Relaxed structures: Pnma CaTiO3(100) on P2/c InNbO4(110)

1 cell of CaTiO3(100) on 1 of InNbO4(110), with [001] along [001]; the film is strained by −0.9% and −4.1% in the plane and +2.1% along its normal. The learned potential PET-MAD placed the film on the substrate, for up to three pairs of terminations. DFT then relaxed up to 6 Å on each side of the interface, with the rest of the substrate held and the rest of the film rigid, and the same atoms of each slab alone.

The interface (14 Ca, 10 In, 10 Nb, 82 O and 14 Ti atoms), relaxed in r2SCAN+rVV10:
130
Lattice="5.1463 0 0 -0.0866 7.5468 0 0 0 51.2" pbc="T T F"
O 1.282 1.048 6.713
O 1.757 4.556 6.77
In 1.54 6.582 7.343
Nb 1.272 2.817 7.423
O 4.702 3.191 7.825
O 3.398 7.212 7.966
O 2.146 2.551 9.054
O 0.525 6.237 9.144
Nb 4.002 7.186 9.687
In 3.981 3.42 9.763
O 4.817 1.367 9.944
O 3.052 5.285 9.969
O 2.441 0.002 10.759
O 0.628 3.933 10.825
In 1.429 1.82 11.05
Nb 1.42 5.631 11.036
O 4.949 6.615 11.554
O 3.192 2.847 11.718
O 2.173 5.521 12.758
O 0.463 1.754 12.911
Nb 3.99 2.767 13.426
In 3.946 6.555 13.413
O 4.746 4.478 13.632
O 3.036 0.854 13.665
O 2.37 3.097 14.513
O 0.573 7.02 14.546
Nb 1.416 1.184 14.753
In 1.373 4.943 14.765
O 4.943 2.197 15.268
O 3.146 5.977 15.421
O 2.173 1.089 16.473
O 0.376 4.869 16.626
In 3.946 2.123 17.129
Nb 3.903 5.882 17.141
O 4.746 0.046 17.348
O 2.949 3.969 17.381
O 2.284 6.212 18.229
O 0.573 2.589 18.262
In 1.373 0.511 18.481
Nb 1.33 4.299 18.468
O 4.857 5.312 18.983
O 3.146 1.545 19.136
O 2.075 4.215 20.194
O 0.376 0.443 20.34
In 3.866 5.227 20.831
Nb 3.895 1.421 20.852
O 4.645 3.144 21.066
O 2.874 7.069 21.086
O 2.272 1.791 21.926
O 0.453 5.698 22.014
In 1.235 3.616 22.194
Nb 1.275 7.406 22.213
O 4.865 0.843 22.733
O 3.051 4.587 22.829
O 2.065 7.349 23.857
O 0.333 3.652 24.112
Nb 3.747 4.238 24.501
In 3.994 0.424 24.571
O 3.02 2.543 25.096
O 4.698 6 25.398
O 2.391 5.18 25.57
O 0.106 1.453 25.957
Ca 1.192 3.519 26.33
O 3.217 0.088 26.778
Ti 3.793 1.954 27.041
O 4.199 3.852 27.02
Ti 3.534 5.751 26.969
Ca 0.952 7.381 27.131
O 2.154 2.289 28.059
O 2.072 5.341 28.113
O 4.652 6.041 28.55
O 4.691 1.642 28.627
Ca 3.598 3.848 29.403
O 1.54 0.05 29.54
Ti 1.166 1.912 29.689
Ti 1.061 5.669 29.71
O 0.68 3.816 29.87
Ca 3.792 0.033 30.046
O 2.659 2.242 30.839
O 2.606 5.404 30.854
O 0.095 1.612 31.35
O 0.03 6.031 31.339
Ca 1.175 3.809 32.188
O 3.327 0.038 32.368
Ti 3.699 1.929 32.484
Ti 3.655 5.7 32.484
O 4.071 3.817 32.6
Ca 1.076 0.046 32.779
O 2.164 2.232 33.629
O 2.126 5.393 33.632
O 4.742 1.621 34.115
O 4.694 6.005 34.117
Ca 3.606 3.82 34.967
O 1.542 0.044 35.147
Ti 1.126 1.927 35.263
Ti 1.083 5.702 35.262
O 0.711 3.811 35.378
Ca 3.792 0.036 35.558
O 2.656 2.234 36.41
O 2.617 5.397 36.409
O 0.087 1.624 36.896
O 0.039 6.008 36.892
Ca 1.175 3.809 37.745
O 3.327 0.038 37.925
Ti 3.699 1.929 38.041
Ti 3.655 5.7 38.041
O 4.071 3.817 38.157
Ca 1.076 0.046 38.336
O 2.164 2.232 39.186
O 2.126 5.393 39.189
O 4.741 1.599 39.671
O 4.692 6.025 39.674
Ca 3.568 3.823 40.474
O 1.556 0.043 40.725
Ti 1.06 1.921 40.839
Ti 1.019 5.714 40.839
O 0.724 3.812 40.931
Ca 3.803 0.037 41.149
O 2.713 2.209 41.934
O 2.669 5.428 41.939
O 0.113 1.667 42.433
O 0.064 5.953 42.433
Ca 1.049 3.81 43.343
Ti 3.492 2.005 43.58
Ti 3.45 5.63 43.586
Ca 1.071 0.034 43.846
O 3.717 0.04 43.777
O 4.034 3.818 43.912
O 2 2.019 44.507
O 1.959 5.595 44.514

The strained slab of Pnma CaTiO3(100) alone (14 Ca, 42 O and 14 Ti atoms), relaxed in r2SCAN+rVV10:
70
Lattice="5.1463 0 0 -0.0866 7.5468 0 0 0 32" pbc="T T F"
O 0.18 5.821 6.748
O 0.222 1.83 6.753
O 3.322 0.039 7.348
Ca 1.141 3.824 7.41
O 3.682 3.818 7.508
Ti 3.881 1.846 7.681
Ti 3.838 5.781 7.676
Ca 1.17 0.05 7.935
O 2.113 2.193 8.82
O 2.076 5.447 8.822
O 4.665 1.633 9.324
O 4.622 5.988 9.321
Ca 3.563 3.82 10.088
O 1.508 0.045 10.341
Ti 1.17 1.937 10.428
Ti 1.125 5.688 10.426
O 0.664 3.812 10.532
Ca 3.806 0.033 10.795
O 2.641 2.26 11.578
O 2.604 5.372 11.575
O 0.07 1.621 12.086
O 0.02 6.014 12.082
Ca 1.168 3.809 12.923
O 3.32 0.037 13.104
Ti 3.692 1.928 13.219
Ti 3.649 5.699 13.219
O 4.064 3.817 13.335
Ca 1.069 0.046 13.515
O 2.157 2.232 14.364
O 2.12 5.393 14.367
O 4.736 1.62 14.851
O 4.688 6.005 14.852
Ca 3.599 3.819 15.702
O 1.535 0.043 15.882
Ti 1.119 1.927 15.998
Ti 1.076 5.701 15.997
O 0.704 3.811 16.113
Ca 3.785 0.035 16.294
O 2.649 2.234 17.145
O 2.61 5.396 17.144
O 0.08 1.623 17.631
O 0.032 6.007 17.628
Ca 1.168 3.809 18.48
O 3.32 0.037 18.66
Ti 3.692 1.928 18.776
Ti 3.649 5.699 18.776
O 4.064 3.817 18.892
Ca 1.069 0.046 19.072
O 2.157 2.232 19.921
O 2.12 5.393 19.924
O 4.734 1.599 20.406
O 4.685 6.024 20.41
Ca 3.562 3.822 21.21
O 1.55 0.043 21.46
Ti 1.054 1.92 21.574
Ti 1.012 5.714 21.574
O 0.717 3.811 21.666
Ca 3.796 0.036 21.884
O 2.706 2.208 22.67
O 2.663 5.427 22.674
O 0.106 1.666 23.168
O 0.057 5.953 23.168
Ca 1.042 3.809 24.078
Ti 3.485 2.004 24.315
Ti 3.443 5.629 24.321
O 3.71 0.04 24.512
Ca 1.064 0.033 24.581
O 4.028 3.817 24.647
O 1.994 2.019 25.243
O 1.953 5.594 25.249
